Relaxed structures: P63/mmc Ti3AlC2(0001) on P63/mmc Ti3SiC2(0001)

1 cell of Ti3AlC2(0001) on 1 of Ti3SiC2(0001), with [1-210] along [11-20]; the film is strained by +0.0% and +0.0% in the plane and +0.1% along its normal. The learned potential PET-MAD placed the film on the substrate, for up to three pairs of terminations. DFT then relaxed up to 6 Å on each side of the interface, with the rest of the substrate held and the rest of the film rigid, and the same atoms of each slab alone.

The interface (2 Al, 8 C, 2 Si and 12 Ti atoms), relaxed in r2SCAN+rVV10:
24
Lattice="3.0661 0 0 -1.5331 2.6554 0 0 0 48" pbc="T T F"
Ti 1.531 0.885 7.07
C -0.001 1.769 8.115
Ti 3.064 0 9.428
C 1.533 0.884 10.705
Ti 0 1.77 11.803
Si 0 0 13.827
Ti 0 1.77 15.851
C 1.533 0.885 16.96
Ti 3.065 0.001 18.232
C -0.002 1.771 19.511
Ti 1.525 0.89 20.607
Si -1.524 2.651 22.64
Ti 1.531 0.886 24.678
C 0.001 1.77 25.774
Ti -1.532 2.655 27.046
C 1.533 0.886 28.344
Ti 0.002 1.77 29.42
Al -1.531 2.655 31.703
Ti 0.002 1.77 33.987
C 1.535 0.885 35.066
Ti -1.532 2.655 36.356
C 0.002 1.769 37.638
Ti 1.534 0.884 38.726
Al 0.005 0.002 40.964

The strained slab of P63/mmc Ti3AlC2(0001) alone (2 Al, 4 C and 6 Ti atoms), relaxed in r2SCAN+rVV10:
12
Lattice="3.0661 0 0 -1.5331 2.6554 0 0 0 30.24" pbc="T T F"
Ti 1.533 0.886 7.004
C 0.002 1.77 8.023
Ti 0.002 0 9.351
C 1.534 0.886 10.629
Ti 0.001 1.771 11.703
Al 0.002 0.001 13.986
Ti 0.001 1.771 16.269
C 1.535 0.886 17.348
Ti 0.001 0.001 18.639
C 0.002 1.77 19.92
Ti 1.534 0.885 21.008
Al 0.004 0.003 23.246

The interface (2 Al, 8 C, 2 Si and 12 Ti atoms), relaxed in r2SCAN+rVV10:
24
Lattice="3.0661 0 0 -1.5331 2.6554 0 0 0 48" pbc="T T F"
Si 0.004 0.008 6.873
Ti 0 1.771 9.014
C 1.533 0.885 10.131
Ti 0 0.001 11.406
C 0 1.77 12.694
Ti 1.533 0.885 13.802
Si 0 0 15.826
Ti 1.533 0.885 17.85
C 0.002 1.77 18.948
Ti -1.531 2.654 20.22
C 1.533 0.885 21.517
Ti 0.001 1.769 22.593
Al -1.532 2.653 24.863
Ti -0.006 1.771 27.138
C 1.529 0.885 28.211
Ti 1.53 2.654 29.505
C -0.002 1.768 30.792
Ti 1.532 0.883 31.872
Al 1.531 2.653 34.155
Ti 1.532 0.883 36.438
C -0.001 1.769 37.51
Ti 1.529 2.652 38.788
C 1.531 0.883 40.107
Ti -0.003 1.768 41.147

The strained slab of P63/mmc Ti3AlC2(0001) alone (2 Al, 4 C and 6 Ti atoms), relaxed in r2SCAN+rVV10:
12
Lattice="3.0661 0 0 -1.5331 2.6554 0 0 0 30.24" pbc="T T F"
Al 1.531 2.653 6.994
Ti -0.006 1.769 9.233
C 1.528 0.883 10.321
Ti 1.528 2.655 11.602
C -0.005 1.769 12.892
Ti 1.528 0.884 13.971
Al 1.528 2.654 16.254
Ti 1.528 0.884 18.537
C -0.005 1.77 19.61
Ti 1.526 2.653 20.888
C 1.528 0.883 22.206
Ti -0.007 1.768 23.246
